Relaxed structures from a DFT study of interstitial H near the interface of amorphous SiO2 on amorphous InGaZnO4

They can include metastable forms and reference structures, such as a clean host or a free molecule. Learned potentials proposed many of the starting structures, and made any amorphous part.

A periodic cell (Ga40HIn40O300Si70Zn40, charge +1), relaxed in HSE06:
491
Lattice="11 11 0 -11 11 0 0 0 26.3236" pbc="T T T"
Si -1.69 10.083 0.092
Si 9.311 10.076 0.054
O -3.378 9.967 0.184
O 7.623 9.976 0.152
O 9.759 11.568 0.261
O -1.251 11.557 0.391
O -4.282 12.907 0.418
O 6.718 12.896 0.401
O 1.552 7.519 0.534
O 1.548 18.513 0.521
Zn 0.443 5.852 0.642
Zn 8.82 13.135 0.553
Zn -2.15 13.165 0.593
O -6.361 14.764 0.553
O 4.639 14.764 0.565
Zn 0.429 16.811 0.582
O 2.136 2.526 0.695
Ga -4.718 11.169 0.724
Ga 6.272 11.152 0.713
O 2.169 13.518 0.728
O -8.811 10.498 0.807
O 2.173 10.478 0.819
In -5.622 5.802 0.923
In 5.402 5.809 0.93
O -1.463 6.056 1.011
O -1.474 17.081 0.959
O -4.326 7.427 1.091
O 6.664 7.46 1.098
O -1.005 9.052 1.167
O -1.011 20.089 1.171
In -2.376 7.617 1.895
Ga 0.926 8.728 1.946
In -2.371 18.62 1.875
Ga 0.918 19.712 1.939
Zn 2.991 3.888 1.981
Zn 2.968 14.893 2.001
O -1.954 3.223 2.121
O 1.041 4.738 2.192
In -9.087 12.021 2.198
In 1.911 12.02 2.204
O -1.957 14.233 2.183
O 1.033 15.746 2.192
O -4.965 10.771 2.475
O 6.036 10.777 2.468
O 4.312 5.411 2.674
O 4.307 16.411 2.677
Ga -0.327 3.608 2.848
Zn -6.399 9.391 2.766
Zn 4.603 9.394 2.76
O -8.298 8.47 2.855
O 2.704 8.475 2.861
Ga -0.32 14.612 2.871
O -0.048 7.484 3.093
O -10.254 10.262 3.105
O 0.744 10.266 3.12
O -0.058 18.486 3.087
O -5.023 13.836 3.191
O 5.985 13.842 3.179
O 0.408 1.995 3.271
O 0.43 13.007 3.304
O -7.496 10.943 3.366
O 3.507 10.947 3.366
O -7.903 13.534 3.428
O 3.114 13.541 3.448
Zn 7.852 13.504 3.437
Zn -3.154 13.506 3.474
O 8.153 8.561 3.649
O -2.846 8.561 3.662
Zn 3.648 6.996 3.763
Ga -5.46 15.507 3.804
Ga 5.54 15.509 3.803
Zn 3.645 17.994 3.765
O -3.995 5.611 3.921
Zn 0.776 5.902 3.932
Zn -3.597 10.311 3.862
Zn 7.403 10.31 3.851
O -3.997 16.609 3.923
Zn 0.779 16.91 3.918
In -5.967 12.2 4.026
In 5.032 12.212 4.023
Ga -8.781 9.867 4.172
Ga 2.226 9.873 4.181
O -2.457 11.85 4.243
O 8.543 11.858 4.218
O -5.872 8.206 4.279
O 5.129 8.211 4.277
O -0.669 4.514 4.481
O -0.653 15.526 4.503
In -0.377 0.628 4.643
In -0.373 11.629 4.655
In -1.061 8.172 4.789
In -1.068 19.172 4.784
O 2.406 6.134 4.941
Zn -4.171 7.395 4.865
Zn 6.83 7.398 4.853
O 2.401 17.136 4.944
Ga -8.451 13.205 5.173
Ga 2.551 13.206 5.183
O -4.848 10.884 5.27
O 6.157 10.892 5.263
In -2.608 4.944 5.386
O -9.28 11.565 5.388
O 1.729 11.561 5.398
In -2.6 15.95 5.382
O -6.254 15.577 5.462
O 4.748 15.582 5.461
O -3.712 14.173 5.589
O 7.279 14.169 5.585
O -8.388 9.019 5.717
O 2.62 9.017 5.721
O -0.449 9.846 5.716
O -0.456 20.849 5.707
O -2.42 6.956 5.823
O -2.427 17.962 5.821
O -6.758 12.88 5.899
O 4.249 12.885 5.907
Zn -5.949 9.313 5.989
Zn 5.053 9.318 5.988
O 0.181 7.012 6.103
O 0.175 18.023 6.107
O 1.85 3.565 6.24
O -0.906 1.866 6.297
Zn -0.14 3.657 6.331
Ga 3.135 4.977 6.296
O -0.898 12.869 6.309
O 1.857 14.564 6.257
Zn -0.136 14.663 6.343
Ga 3.137 15.981 6.295
In -3.071 12.268 6.367
In 7.919 12.265 6.352
Ga 1.881 7.532 6.529
Ga 1.877 18.534 6.53
Ga -5.364 14.532 6.748
Ga 5.632 14.527 6.747
O -4.771 7.954 6.967
O 6.226 7.958 6.969
O -1.554 4.791 7.28
In -9.013 10.49 7.256
In 1.993 10.489 7.264
O -1.559 15.798 7.286
O -2.824 10.518 7.44
O 8.171 10.519 7.432
O 2.983 6.381 7.453
Ga -0.986 6.625 7.516
O 2.981 17.383 7.453
Ga -0.987 17.63 7.52
Zn -0.96 9.833 7.596
O -6.762 10.155 7.567
O 4.241 10.157 7.57
Ga -6.507 11.976 7.646
O -4.884 12.846 7.602
O 6.121 12.842 7.606
Zn -0.965 20.836 7.588
O -4.413 4.912 7.677
Ga 4.495 11.978 7.654
O -4.418 15.915 7.681
Ga -3.473 8.858 7.889
Ga 7.524 8.861 7.89
O -7.024 14.891 7.9
O 3.983 14.895 7.904
O 1.576 8.623 8.188
O -8.269 12.266 8.162
O 2.733 12.268 8.169
O 1.58 19.626 8.191
Zn -0.649 1.66 8.336
O -1.783 8.13 8.251
Zn -0.646 12.661 8.345
O -1.786 19.135 8.253
Zn -5.294 6.629 8.4
Zn 5.703 6.635 8.399
O -10.696 10.986 8.446
O -2.526 13.236 8.442
O 8.476 13.232 8.44
Ga 2.384 3.018 8.472
O 0.308 10.987 8.452
Ga 2.386 14.023 8.468
Ga -3.043 4.03 8.604
Ga -3.042 15.037 8.605
O 0.553 3.257 8.739
O 0.552 14.261 8.74
O 0.362 6.162 8.79
O 0.362 17.166 8.791
In 2.292 6.971 9.407
Ga -4.212 12.498 9.401
Ga 6.796 12.492 9.402
In 2.294 17.971 9.409
O -6.644 7.64 9.502
O 4.352 7.642 9.504
O -4.155 9.135 9.593
O 6.846 9.138 9.595
Ga -0.218 4.679 9.665
In -6.255 9.622 9.71
In 4.748 9.624 9.716
O -5.984 11.72 9.673
O 5.018 11.72 9.678
Ga -0.218 15.683 9.667
Zn -6.183 15.089 9.827
Zn 4.819 15.086 9.83
O -2.052 4.883 9.925
O -4.388 14.315 9.929
O 6.615 14.31 9.931
O -2.052 15.888 9.93
Zn 0.917 9.643 9.995
Zn 0.918 20.642 9.992
O -7.887 14.012 10.257
O 3.112 14.015 10.257
O -4.693 6.141 10.435
O -4.691 17.15 10.432
O 3.5 5.557 10.571
O 3.5 16.558 10.573
O -8.142 10.123 10.748
O 2.856 10.124 10.748
O -3.344 11.735 10.826
O 7.661 11.728 10.828
In -2.661 9.715 10.889
In 8.345 9.702 10.894
O 10.306 10.347 10.862
O -0.698 10.351 10.857
In -7.839 12.117 11.019
In 3.158 12.12 11.017
O 1.392 7.991 11.099
O 1.393 18.992 11.101
Ga -3.058 5.83 11.22
Ga -3.058 16.84 11.221
O 0.536 4.963 11.329
Ga -6.21 6.732 11.318
Ga 4.79 6.734 11.316
O 0.539 15.967 11.329
O -1.221 13.498 11.445
O -1.222 2.495 11.453
Zn 2.372 4.283 11.528
Zn 2.374 15.284 11.532
O -1.999 7.248 11.682
O -2.003 18.265 11.679
In -3.249 13.658 11.81
In 7.75 13.651 11.812
Ga -0.402 0.887 11.867
Ga -0.403 11.89 11.864
O 1.295 1.578 12.004
O 1.294 12.58 12.005
O -6.244 8.481 12.064
O 4.756 8.485 12.063
In 0.137 6.897 12.353
O -5.262 13.496 12.359
O 5.737 13.496 12.361
In 0.139 17.9 12.358
Zn -0.427 3.829 12.628
O -3.383 4.623 12.577
Zn -0.422 14.829 12.624
O -3.388 15.63 12.574
In -8.294 8.903 12.732
In 2.705 8.906 12.73
O -3.424 9.481 12.797
O 7.579 9.485 12.805
O 4.587 5.706 13.071
O -7.371 12.136 13.082
O 3.626 12.136 13.081
O 4.583 16.706 13.077
O 2.208 6.851 13.388
O -1.057 11.03 13.426
O 9.948 11.032 13.435
O 2.206 17.851 13.391
O 2.479 4.165 13.46
Zn -2.479 7.902 13.52
Ga -5.231 9.19 13.525
Ga 5.767 9.194 13.526
O 2.476 15.165 13.464
Zn -2.478 18.904 13.528
Si -5.858 12.538 13.551
Si 5.138 12.539 13.553
O -0.73 5.485 13.674
O -0.588 8.371 13.706
O -5.054 11.127 13.673
O 5.945 11.13 13.676
Zn -3.076 11.193 13.75
O -0.746 16.486 13.657
O -0.587 19.374 13.716
O -9.614 10.113 13.766
O 1.382 10.113 13.761
Zn 7.925 11.194 13.755
Si 3.141 5.618 13.891
In -5.016 15.226 13.895
In 5.979 15.225 13.893
Si 3.137 16.617 13.9
In 1.929 2.063 14.002
O -2.753 13.087 14.005
In 1.927 13.062 14.008
O 8.25 13.087 14.018
O -0.12 2.68 14.161
Si -0.15 9.86 14.154
O -0.123 13.677 14.156
Si -0.144 20.862 14.163
O -4.301 7.779 14.419
O 6.69 7.781 14.416
O -6.892 9.204 14.519
O 4.103 9.214 14.518
O -5.85 13.543 14.787
O 5.143 13.544 14.788
Si -1.512 2.536 14.984
Si -1.517 13.534 14.977
Si -1.224 5.438 15.208
Si -1.227 16.436 15.196
O -2.315 6.631 15.44
O -2.323 17.63 15.425
O -4.624 5.316 15.517
O 3.441 5.635 15.481
O -1.899 15.01 15.538
O -4.639 16.324 15.521
O 3.437 16.634 15.489
O -1.89 4.011 15.555
Si -3.962 6.734 15.629
Si -3.966 17.738 15.626
O -0.622 10.008 15.715
O -0.61 21.019 15.727
O -8.88 12.993 15.976
O 2.115 12.99 15.981
Si -6.915 9.679 16.079
Si 4.08 9.686 16.08
O 0.052 16.662 16.138
O -1.255 1.543 16.231
O 0.048 5.656 16.167
O -1.266 12.53 16.215
O -5.604 10.598 16.287
O 5.399 10.594 16.29
O -8.232 10.496 16.506
O 2.766 10.5 16.514
O -3.09 10.758 16.483
O 7.917 10.773 16.479
Si -1.483 10.993 16.654
Si 9.522 11.004 16.66
Si 3.638 5.119 17.003
Si 3.608 16.117 17.016
O -4.316 7.391 17.058
O 6.69 7.406 17.054
O -6.744 8.451 17.099
O 4.253 8.451 17.092
Si -8.502 11.978 17.131
Si 2.484 11.981 17.145
O -6.577 14.735 17.072
O 4.404 14.736 17.08
Si 6.529 11.188 17.248
Si -4.473 11.179 17.254
O -4.665 12.777 17.419
O 6.326 12.784 17.412
O 2.141 4.962 17.637
Si 0.636 5.528 17.64
O 2.112 15.961 17.637
Si 0.591 16.5 17.634
Si -5.71 7.489 17.873
Si 5.295 7.501 17.868
Si -6.022 13.514 17.937
Si 4.967 13.516 17.941
O 4.493 6.111 17.957
O -7.193 12.405 18
O 3.8 12.404 18.009
O 4.477 17.106 17.966
O -1.06 10.745 18.183
O 9.936 10.772 18.198
O -9.692 11.895 18.226
O 1.293 11.895 18.234
O 0.603 7.018 18.276
O 0.554 17.988 18.28
O -0.386 15.53 18.494
O -0.31 4.565 18.566
O -4.531 10.525 18.733
O 6.496 10.534 18.728
Si -0.064 11.687 19.047
Si -0.032 0.677 19.051
O -0.822 2.072 19.323
O -5.248 8.066 19.326
O 5.75 8.081 19.322
O -0.893 13.052 19.284
O -5.669 14.069 19.428
O 5.347 14.068 19.426
O 2.633 8.15 19.598
O 2.588 19.103 19.594
Si 1.207 7.404 19.706
Si 1.146 18.375 19.713
Si -0.658 3.583 19.768
Si -0.644 14.562 19.757
Si -5.129 9.592 19.895
Si 5.896 9.604 19.891
O -6.656 9.941 20.33
O 4.381 9.983 20.342
O 3.047 3.831 20.477
O 1.446 6.016 20.502
O 0.211 8.363 20.534
O -10.697 11.025 20.48
O 0.266 11.003 20.465
O 3.119 15.012 20.46
O 0.161 19.394 20.491
O 1.34 17.03 20.57
O -1.945 4.056 20.665
O 0.656 14.517 20.704
Si -6.344 14.79 20.679
Si 4.694 14.821 20.673
O -1.886 15.081 20.681
O 5.096 5.34 20.847
O 0.532 3.605 20.917
Si -7.669 8.804 20.854
Si 3.357 8.86 20.868
O 5.29 16.315 20.889
Si 1.812 4.601 21.12
Si 1.769 15.582 21.106
O -4.272 9.769 21.243
O 6.764 9.77 21.234
Si 0.629 9.716 21.343
Si 0.618 20.7 21.337
O -6.951 7.629 21.723
O -8.814 9.553 21.716
O 2.204 9.613 21.709
O 4.052 7.684 21.754
O -6.032 13.99 22.041
O 4.951 13.963 22.021
Si -5.989 6.383 22.068
Si 4.991 6.406 22.052
H -0.121 3.394 22.229
Si -2.31 3.989 22.226
O 6.49 6.891 22.331
Si -2.171 14.943 22.265
O -4.524 6.942 22.416
O -3.457 14.014 22.527
O 7.515 13.993 22.567
O 1.926 4.785 22.709
O -0.145 9.787 22.736
O 1.913 15.744 22.698
O -0.173 20.793 22.721
O -2.09 8.029 22.83
Si 6.771 10.328 22.766
Si -4.221 10.353 22.766
O -2.117 19.017 22.8
O -4.911 11.811 22.89
O 6.076 11.788 22.889
O -0.849 3.428 22.953
O -2.464 5.413 22.955
Si -4.878 13.41 23.006
Si 6.061 13.378 23.015
O -0.845 14.407 23.007
O -2.452 16.392 22.987
O -2.638 10.6 23.057
O 8.345 10.585 23.098
Si -3.152 6.895 23.209
Si -3.157 17.851 23.173
O 4.379 5.601 23.348
O 4.368 16.56 23.333
Si 9.429 9.432 23.395
Si -1.555 9.466 23.402
O -4.842 9.325 23.822
O 6.115 9.3 23.796
Si 2.941 5.102 23.922
Si 2.912 16.079 23.904
O -5.21 13.877 24.523
O 5.751 13.856 24.526
Si -0.42 3.479 24.637
Si -0.441 14.459 24.578
O 2.373 17.371 24.734
O 0.755 2.404 24.754
O 2.975 3.718 24.77
O 2.362 6.365 24.758
O -3.405 6.896 24.811
O 0.727 13.378 24.84
O 2.956 14.719 24.794
O -3.453 17.894 24.774
O -1.328 9.403 24.988
O -1.329 20.339 24.979
O -8.165 9.109 25.074
O 2.825 9.106 25.078
O -8.013 11.949 25.077
O 2.979 11.949 25.1
O -1.884 3.196 25.248
O -0.122 4.968 25.168
O -0.114 15.953 25.159
O -1.872 14.2 25.331
Si 2.266 2.388 25.414
Si 2.238 13.388 25.435
In 6.192 8.446 25.616
In -4.815 8.466 25.639
In -2.313 16.285 25.625
In -2.328 5.293 25.693
Si 2.755 7.609 25.73
Si 2.75 18.605 25.716
Si -7.816 10.509 25.865
Si 3.169 10.508 25.874
Si -5.05 14.22 26.095
Si 5.93 14.207 26.095
O -6.697 7.306 26.201
O 4.302 7.3 26.204
O -4.14 4.544 26.298
O -6.206 10.338 26.283
O 4.78 10.331 26.287
O -4.131 15.562 26.319

A periodic cell (Ga40HIn40O300Si70Zn40, net moment 1 μB), relaxed in HSE06:
491
Lattice="11 11 0 -11 11 0 0 0 26.3236" pbc="T T T"
O -6.233 10.323 0.005
O 4.77 10.324 0
Si -1.688 10.082 0.089
Si 9.313 10.083 0.088
O -3.378 9.969 0.175
O 7.623 9.969 0.174
O -1.247 11.555 0.4
O 9.754 11.555 0.399
O -4.284 12.901 0.409
O 6.716 12.901 0.41
O 1.556 7.5 0.524
O 1.558 18.498 0.522
Zn -2.155 2.158 0.587
Zn 0.434 5.811 0.593
Zn -2.155 13.158 0.585
O -6.351 14.766 0.557
O 4.649 14.765 0.559
Zn 0.435 16.811 0.595
O 2.172 2.511 0.724
Ga -4.724 11.161 0.718
Ga 6.277 11.161 0.717
O 2.174 13.509 0.722
O -8.852 10.46 0.816
O 2.152 10.463 0.814
In -5.607 5.803 0.916
In 5.394 5.804 0.917
O -1.473 6.056 0.993
O -1.472 17.057 0.993
O -4.352 7.459 1.112
O 6.648 7.46 1.113
O -1.004 9.051 1.164
O -1.003 20.052 1.164
In -2.384 7.609 1.872
Ga 0.93 8.721 1.922
In -2.383 18.61 1.871
Ga 0.932 19.723 1.921
Zn 2.995 3.881 1.982
Zn 2.996 14.88 1.982
O -1.95 3.226 2.179
O 1.046 4.737 2.192
In -9.092 12.013 2.199
In 1.91 12.012 2.198
O -1.949 14.225 2.178
O 1.047 15.736 2.193
O -4.955 10.781 2.478
O 6.045 10.78 2.477
O 4.318 5.41 2.676
Zn -6.387 9.389 2.741
Zn 4.613 9.389 2.742
O 4.319 16.41 2.675
O -8.28 8.469 2.848
O 2.719 8.468 2.848
Ga -0.313 3.61 2.865
Ga -0.312 14.609 2.865
O -0.027 7.487 3.092
O -10.252 10.257 3.12
O 0.748 10.257 3.118
O -0.025 18.488 3.091
O -5.011 13.836 3.194
O 5.989 13.836 3.194
O 0.436 2.004 3.305
O 0.437 13.003 3.305
O -7.492 10.941 3.356
O 3.509 10.94 3.357
O -7.881 13.536 3.442
O 3.12 13.535 3.442
Zn -3.146 13.496 3.464
Zn 7.854 13.496 3.465
O -2.837 8.555 3.651
O 8.163 8.556 3.651
Zn 3.66 6.994 3.759
Ga -5.453 15.508 3.801
Ga 5.547 15.508 3.801
Zn 3.66 17.994 3.758
O -3.99 5.609 3.927
Zn 0.799 5.905 3.905
Zn -3.591 10.305 3.855
Zn 7.409 10.305 3.854
O -3.99 16.609 3.927
Zn 0.8 16.905 3.905
In -5.967 12.202 4.021
In 5.034 12.202 4.021
Ga -8.766 9.857 4.165
Ga 2.234 9.857 4.165
O -2.45 11.846 4.24
O 8.55 11.846 4.24
O -5.862 8.214 4.276
O 5.138 8.213 4.277
O -0.645 4.524 4.499
O -0.645 15.523 4.499
In -0.367 11.623 4.65
In -0.367 0.622 4.65
In -1.051 8.168 4.775
In -1.049 19.168 4.774
O 2.415 6.137 4.944
Zn -4.161 7.398 4.855
Zn 6.84 7.398 4.855
O 2.415 17.137 4.943
Ga -8.447 13.203 5.174
Ga 2.553 13.203 5.174
O -4.837 10.889 5.27
O 6.163 10.889 5.269
In -2.591 4.945 5.377
O -9.269 11.56 5.396
O 1.731 11.559 5.396
In -2.591 15.945 5.377
O -6.245 15.577 5.462
O 4.755 15.577 5.462
O -3.706 14.172 5.596
O 7.294 14.171 5.596
O -8.378 9.016 5.716
O 2.621 9.015 5.716
O -0.459 9.844 5.715
O -0.458 20.844 5.716
O -2.412 6.958 5.822
O -2.411 17.958 5.821
O -6.752 12.878 5.904
O 4.248 12.877 5.904
Zn -5.941 9.316 5.984
Zn 5.06 9.316 5.985
O 0.185 7.02 6.106
O 0.186 18.02 6.106
O -0.896 1.865 6.305
O 1.862 3.56 6.256
Zn -0.132 3.658 6.334
Ga 3.144 4.977 6.294
O -0.896 12.865 6.305
O 1.862 14.56 6.255
Zn -0.132 14.659 6.334
Ga 3.145 15.977 6.294
In -3.073 12.26 6.359
In 7.927 12.26 6.359
Ga 1.887 7.529 6.525
Ga 1.888 18.529 6.525
Ga -5.356 14.529 6.747
Ga 5.644 14.529 6.747
O -4.768 7.956 6.971
O 6.233 7.956 6.971
O -1.554 4.793 7.285
In -9.006 10.488 7.256
In 1.995 10.488 7.256
O -1.554 15.793 7.285
O 2.989 6.379 7.455
Ga -0.988 6.63 7.511
O -2.827 10.522 7.455
O 8.173 10.522 7.455
O 2.989 17.379 7.454
Ga -0.987 17.63 7.51
Zn -0.962 9.832 7.594
O -6.756 10.155 7.567
O 4.244 10.155 7.567
Ga -6.503 11.976 7.647
Ga 4.497 11.976 7.647
O -4.877 12.843 7.605
O 6.123 12.842 7.605
Zn -0.962 20.832 7.595
O -4.416 4.914 7.685
O -4.415 15.915 7.685
Ga -3.473 8.859 7.896
Ga 7.527 8.859 7.897
O -7.013 14.891 7.903
O 3.987 14.891 7.902
O 1.585 8.624 8.188
O -8.264 12.264 8.173
O 2.736 12.264 8.173
O 1.586 19.624 8.188
Zn -0.643 1.659 8.338
O -1.783 8.131 8.256
Zn -0.643 12.66 8.338
O -1.783 19.13 8.256
Zn -5.297 6.632 8.399
Zn 5.703 6.632 8.399
O -10.69 10.985 8.449
O 0.31 10.985 8.448
O -2.52 13.233 8.444
O 8.48 13.233 8.444
Ga 2.388 3.021 8.462
Ga 2.388 14.021 8.462
Ga -3.038 4.033 8.603
Ga -3.038 15.033 8.603
O 0.555 3.259 8.74
O 0.556 14.259 8.74
O 0.362 6.166 8.788
O 0.362 17.166 8.788
In 2.292 6.971 9.406
Ga -4.201 12.492 9.4
Ga 6.799 12.492 9.4
In 2.292 17.971 9.406
O -6.647 7.642 9.505
O 4.353 7.642 9.505
O -4.155 9.129 9.601
O 6.845 9.13 9.602
Ga -0.218 4.683 9.662
In -6.253 9.624 9.712
In 4.747 9.624 9.713
O -5.979 11.718 9.675
O 5.021 11.718 9.675
Ga -0.218 15.683 9.662
Zn -6.178 15.088 9.826
Zn 4.822 15.088 9.826
O -2.052 4.888 9.928
O -4.383 14.309 9.93
O 6.617 14.309 9.93
O -2.052 15.888 9.928
Zn 0.918 9.643 9.99
Zn 0.918 20.644 9.991
O -7.887 14.016 10.254
O 3.113 14.016 10.254
O -4.699 6.141 10.435
O -4.698 17.142 10.435
O 3.497 5.559 10.571
O 3.497 16.559 10.571
O -8.144 10.123 10.747
O 2.857 10.123 10.748
O -3.34 11.728 10.83
O 7.66 11.728 10.83
In -2.658 9.702 10.9
In 8.342 9.702 10.901
O -0.698 10.348 10.856
O 10.302 10.348 10.857
In -7.844 12.12 11.009
In 3.157 12.12 11.009
O 1.39 7.994 11.098
O 1.39 18.993 11.099
Ga -3.062 5.834 11.22
Ga -3.062 16.835 11.22
O 0.536 4.967 11.326
Ga -6.215 6.733 11.319
Ga 4.785 6.734 11.32
O 0.536 15.967 11.326
O -1.225 2.499 11.446
O -1.225 13.499 11.445
Zn 2.371 4.284 11.528
Zn 2.371 15.284 11.528
O -2.01 7.26 11.679
O -2.01 18.261 11.679
In -3.253 13.653 11.811
In 7.747 13.652 11.812
Ga -0.407 0.89 11.861
Ga -0.407 11.89 11.86
O 1.291 1.578 11.999
O 1.291 12.578 11.998
O -6.249 8.482 12.068
O 4.751 8.482 12.068
In 0.135 6.9 12.352
O -5.267 13.495 12.356
O 5.734 13.495 12.357
In 0.135 17.9 12.353
Zn -0.426 3.831 12.623
O -3.391 4.626 12.574
Zn -0.427 14.831 12.623
O -3.391 15.627 12.574
In -8.299 8.907 12.733
In 2.701 8.908 12.733
O -3.426 9.481 12.809
O 7.574 9.483 12.811
O 4.578 5.706 13.075
O -7.377 12.135 13.074
O 3.623 12.134 13.074
O 4.578 16.705 13.075
O 2.202 6.853 13.387
O -1.061 11.033 13.423
O 9.939 11.033 13.425
O 2.202 17.852 13.388
O 2.47 4.167 13.459
Zn -2.485 7.898 13.53
Ga -5.24 9.193 13.531
Ga 5.76 9.193 13.532
Si -5.866 12.538 13.547
Si 5.133 12.538 13.548
O 2.47 15.166 13.459
Zn -2.484 18.899 13.531
O -0.744 5.489 13.659
O -0.592 8.375 13.703
O -5.06 11.129 13.672
O 5.94 11.13 13.674
O -0.747 16.489 13.658
O -0.592 19.375 13.705
O -9.623 10.116 13.763
O 1.377 10.116 13.764
Zn -3.081 11.194 13.756
Zn 7.919 11.194 13.762
Si 3.131 5.619 13.898
In -5.025 15.225 13.892
In 5.975 15.225 13.892
Si 3.131 16.617 13.898
In 1.924 2.06 14.002
O -2.757 13.089 14.007
In 1.924 13.06 14.002
O 8.244 13.09 14.009
O -0.125 2.679 14.153
Si -0.156 9.863 14.155
O -0.126 13.678 14.153
Si -0.155 20.863 14.156
O -4.322 7.776 14.416
O 6.68 7.776 14.418
O -6.905 9.217 14.521
O 4.095 9.216 14.521
O -5.862 13.544 14.781
O 5.137 13.545 14.782
Si -1.517 2.538 14.978
Si -1.518 13.536 14.977
Si -1.228 5.443 15.198
Si -1.23 16.441 15.198
O -2.329 6.634 15.419
O -2.329 17.632 15.423
O -1.894 4.015 15.54
O -4.633 5.314 15.517
O 3.428 5.638 15.486
O -1.898 15.013 15.538
O -4.634 16.314 15.518
O 3.431 16.635 15.486
Si -3.974 6.733 15.626
Si -3.974 17.733 15.628
O -0.635 10.01 15.713
O -0.632 21.011 15.714
O -8.879 12.995 15.972
O 2.122 12.995 15.972
O 0.045 5.68 16.145
Si -6.927 9.689 16.085
Si 4.072 9.688 16.085
O 0.047 16.671 16.141
O -1.265 1.535 16.215
O -1.266 12.534 16.214
O -5.61 10.599 16.289
O 5.391 10.596 16.29
O -8.24 10.505 16.519
O 2.76 10.505 16.518
O -3.098 10.771 16.487
O 7.904 10.772 16.481
Si -1.49 10.998 16.659
Si 9.512 11 16.658
Si 3.602 5.12 17.014
Si 3.605 16.119 17.015
O -4.323 7.394 17.054
O 6.675 7.394 17.055
O -6.752 8.454 17.095
O 4.245 8.452 17.094
Si -8.518 11.99 17.144
Si 2.482 11.99 17.143
O -6.604 14.739 17.071
O 4.4 14.738 17.075
Si -4.484 11.19 17.257
Si 6.519 11.188 17.255
O -4.684 12.787 17.412
O 6.318 12.785 17.411
O 2.105 4.965 17.634
Si 0.587 5.512 17.641
O 2.108 15.963 17.633
Si 0.588 16.506 17.638
Si -5.716 7.495 17.873
Si 5.281 7.495 17.874
Si -6.037 13.527 17.944
Si 4.965 13.524 17.945
O 4.47 6.111 17.961
O -7.207 12.416 18.013
O 3.794 12.414 18.012
O 4.473 17.111 17.961
O -1.062 10.753 18.186
O 9.935 10.755 18.186
O -9.719 11.916 18.221
O 1.28 11.917 18.22
O 0.557 6.997 18.292
O 0.553 17.992 18.286
O -0.393 4.54 18.494
O -0.389 15.534 18.493
O -4.536 10.537 18.736
O 6.473 10.535 18.734
Si -0.066 0.699 19.048
Si -0.066 11.7 19.048
O -0.901 2.062 19.286
O -5.251 8.076 19.32
O 5.747 8.078 19.321
O -0.905 13.061 19.285
O -5.653 14.093 19.419
O 5.349 14.084 19.423
O 2.592 8.112 19.602
O 2.588 19.101 19.598
Si 1.152 7.382 19.726
Si 1.146 18.376 19.722
Si -0.65 3.572 19.759
Si -0.646 14.568 19.76
Si -5.135 9.6 19.897
Si 5.869 9.601 19.896
O -6.664 9.949 20.322
O 4.343 9.958 20.322
O 3.122 4 20.465
O 0.167 8.394 20.51
O -10.717 11.021 20.461
O 0.283 11.026 20.463
O 3.124 15.005 20.457
O 0.16 19.389 20.502
O 1.355 6.03 20.57
O 1.341 17.023 20.568
O 0.654 3.524 20.698
O -1.888 4.095 20.684
O 0.66 14.513 20.697
Si -6.294 14.847 20.674
Si 4.705 14.838 20.676
O -1.881 15.098 20.686
O 5.258 5.36 20.864
Si -7.673 8.813 20.855
Si 3.33 8.827 20.859
O 5.271 16.346 20.872
Si 1.775 4.579 21.106
Si 1.776 15.576 21.102
O -4.283 9.776 21.248
O 6.723 9.773 21.247
Si 0.614 9.722 21.335
Si 0.61 20.713 21.331
O -6.951 7.647 21.731
O 4.051 7.662 21.738
O -8.821 9.564 21.708
O 2.185 9.583 21.71
O -6.013 14.009 22.023
O 4.97 13.995 22.026
Si -5.986 6.398 22.068
Si 5.009 6.406 22.068
H -8.597 12.469 22.209
Si -2.178 3.961 22.268
Si -2.171 14.962 22.27
O -4.527 6.958 22.425
O 6.472 6.954 22.425
O -3.441 14.016 22.535
O 7.544 14.025 22.533
O 1.909 4.736 22.7
O -0.167 9.811 22.723
O 1.917 15.733 22.696
O -0.168 20.805 22.721
O -2.101 8.035 22.832
Si -4.241 10.361 22.772
Si 6.761 10.359 22.771
O -2.103 19.033 22.834
O -4.918 11.827 22.878
O 6.084 11.823 22.877
O -0.847 3.429 23.008
O -2.464 5.41 22.987
Si -4.875 13.424 22.997
Si 6.116 13.42 22.997
O -0.837 14.435 23.008
O -2.465 16.408 22.991
O -2.66 10.6 23.076
O 8.342 10.599 23.078
Si -3.144 6.876 23.207
Si -3.146 17.874 23.21
O 4.362 5.571 23.325
O 4.368 16.567 23.328
Si -1.566 9.468 23.4
Si 9.434 9.465 23.401
O -4.892 9.36 23.833
O 6.111 9.356 23.831
Si 2.916 5.073 23.899
Si 2.919 16.071 23.897
O -5.207 13.887 24.516
O 5.785 13.88 24.518
Si -0.438 3.462 24.577
Si -0.434 14.463 24.578
O 2.365 6.357 24.734
O 2.368 17.357 24.729
O 0.73 2.381 24.836
O 2.965 3.71 24.788
O -3.413 6.914 24.815
O 0.733 13.379 24.834
O 2.966 14.709 24.788
O -3.415 17.912 24.817
O -1.319 9.412 24.985
O -1.317 20.411 24.986
O -8.17 9.097 25.078
O 2.83 9.097 25.077
O -8.022 11.936 25.111
O 2.979 11.936 25.103
O -0.117 4.953 25.17
O -0.113 15.953 25.174
O -1.868 3.195 25.329
O -1.865 14.195 25.328
Si 2.244 2.382 25.429
Si 2.246 13.38 25.428
In -2.303 5.279 25.644
In -4.81 8.452 25.623
In 6.19 8.453 25.624
In -2.302 16.278 25.644
Si 2.753 7.59 25.712
Si 2.753 18.589 25.71
Si -7.837 10.493 25.883
Si 3.165 10.495 25.879
Si -5.048 14.219 26.088
Si 5.95 14.217 26.088
O -6.694 7.29 26.186
O 4.305 7.291 26.188
O -4.128 4.558 26.312
O -4.124 15.557 26.318
